Relaxed structures: Fd-3m LiGa(111) on Im-3m Mo(110)

3 cells of LiGa(111) on 7 of Mo(110), with [10-1] along [1-10]; the film is strained by +2.6% and −2.3% in the plane and +0.1% along its normal. The learned potential PET-MAD placed the film on the substrate, for up to three pairs of terminations. DFT then relaxed up to 6 Å on each side of the interface, with the rest of the substrate held and the rest of the film rigid, and the same atoms of each slab alone.

The interface (24 Ga, 24 Li and 42 Mo atoms), relaxed in r2SCAN+rVV10:
90
Lattice="-3.6359 2.571 0 -8.1809 -7.713 0 0 0 40.32" pbc="T T F"
Mo -10 -6.425 6.944
Mo -7.273 -6.425 6.944
Mo -8.182 -3.854 6.944
Mo -5.455 -3.854 6.944
Mo -6.364 -1.283 6.944
Mo -3.637 -1.283 6.944
Mo -4.546 1.288 6.944
Mo -9.09 -5.142 9.064
Mo -6.363 -5.142 9.064
Mo -7.272 -2.571 9.064
Mo -4.545 -2.571 9.064
Mo -5.454 0 9.064
Mo -2.727 0 9.064
Mo 0 0 9.064
Mo -7.272 -6.428 11.29
Mo -8.181 -3.857 11.29
Mo -5.454 -3.857 11.29
Mo -6.363 -1.286 11.29
Mo -3.636 -1.286 11.29
Mo -4.545 1.285 11.29
Mo -1.818 1.285 11.29
Mo -9.094 -5.143 13.528
Mo -6.368 -5.143 13.52
Mo -7.277 -2.573 13.522
Mo -4.547 -2.571 13.524
Mo -5.457 0.002 13.51
Mo -2.729 0 13.529
Mo -0.001 -0.001 13.529
Mo -10 -6.422 15.743
Mo -7.283 -6.434 15.748
Mo -8.184 -3.857 15.743
Mo -5.46 -3.857 15.71
Mo -6.365 -1.283 15.745
Mo -3.638 -1.284 15.713
Mo -4.554 1.276 15.756
Mo -6.378 -5.16 17.92
Mo -7.281 -2.573 17.922
Mo -4.537 -2.549 17.909
Mo -5.465 -0.008 17.915
Mo -2.748 -0.028 17.943
Mo -0.008 0 17.924
Mo -9.085 -5.124 17.953
Ga -5.414 -3.776 19.952
Ga -1.882 1.212 20.079
Li -4.526 1.322 20.122
Ga -7.291 -6.435 20.15
Li -8.117 -3.729 20.24
Li -6.453 -1.394 20.189
Ga -3.654 -1.292 20.226
Ga -6.216 -4.868 21.989
Ga -5.502 0.001 21.976
Li -9.121 -5.123 22.148
Li -3.923 2.242 22.45
Li -4.591 -2.581 22.452
Li -2.971 -0.272 22.916
Li -7.279 -2.52 23.026
Li -7.248 -6.327 23.824
Ga -9.851 -6.146 24.488
Ga -5.851 -4.349 24.523
Ga -5.609 -0.149 24.473
Ga -8.399 -4.1 25.339
Ga -4.46 -2.386 25.339
Ga -4.157 1.899 25.339
Li -7.285 -6.383 26.226
Li -6.982 -2.098 26.226
Li -3.043 -0.384 26.226
Li -9.809 -6.097 27.113
Li -5.87 -4.383 27.113
Li -5.567 -0.098 27.113
Ga -8.395 -4.095 28.001
Ga -4.456 -2.381 28.001
Ga -4.153 1.904 28.001
Ga -7.275 -6.364 28.884
Ga -6.972 -2.079 28.884
Ga -3.033 -0.365 28.884
Li -9.78 -6.043 29.761
Li -5.841 -4.329 29.761
Li -5.538 -0.044 29.761
Li -8.335 -4.005 30.712
Li -4.396 -2.292 30.712
Li -4.093 1.993 30.712
Ga -7.207 -6.268 31.694
Ga -6.904 -1.983 31.694
Ga -2.965 -0.269 31.694
Ga -9.725 -5.97 32.406
Ga -5.786 -4.255 32.406
Ga -5.483 0.029 32.406
Li -8.29 -3.935 33.446
Li -4.351 -2.22 33.446
Li -4.048 2.064 33.446

The strained slab of Fd-3m LiGa(111) alone (24 Ga and 24 Li atoms), relaxed in r2SCAN+rVV10:
48
Lattice="-3.6359 2.571 0 -8.1809 -7.713 0 0 0 26.88" pbc="T T F"
Li -8.517 -4.196 6.503
Li -4.579 -2.482 6.503
Li -4.276 1.802 6.503
Ga -7.382 -6.455 7.621
Ga -7.079 -2.17 7.622
Ga -3.14 -0.456 7.622
Ga -9.873 -6.153 8.353
Ga -5.935 -4.439 8.353
Ga -5.631 -0.154 8.354
Li -8.456 -4.142 9.322
Li -4.517 -2.429 9.322
Li -4.213 1.857 9.322
Li -7.333 -6.395 10.312
Li -7.029 -2.111 10.313
Li -3.09 -0.397 10.313
Ga -9.841 -6.088 11.204
Ga -5.901 -4.374 11.204
Ga -5.598 -0.089 11.204
Ga -8.411 -4.075 12.109
Ga -4.471 -2.361 12.109
Ga -4.168 1.924 12.109
Li -7.297 -6.357 12.996
Li -6.994 -2.072 12.996
Li -3.055 -0.358 12.996
Li -9.821 -6.072 13.883
Li -5.883 -4.358 13.883
Li -5.58 -0.073 13.883
Ga -8.407 -4.069 14.771
Ga -4.468 -2.355 14.771
Ga -4.165 1.93 14.771
Ga -7.287 -6.338 15.654
Ga -6.984 -2.053 15.654
Ga -3.045 -0.339 15.654
Li -9.792 -6.017 16.531
Li -5.853 -4.303 16.531
Li -5.55 -0.018 16.531
Li -8.347 -3.98 17.482
Li -4.409 -2.266 17.482
Li -4.106 2.019 17.482
Ga -7.219 -6.242 18.464
Ga -6.915 -1.957 18.464
Ga -2.977 -0.243 18.464
Ga -9.737 -5.944 19.176
Ga -5.798 -4.23 19.176
Ga -5.495 0.055 19.176
Li -8.302 -3.909 20.216
Li -4.363 -2.195 20.216
Li -4.06 2.09 20.216
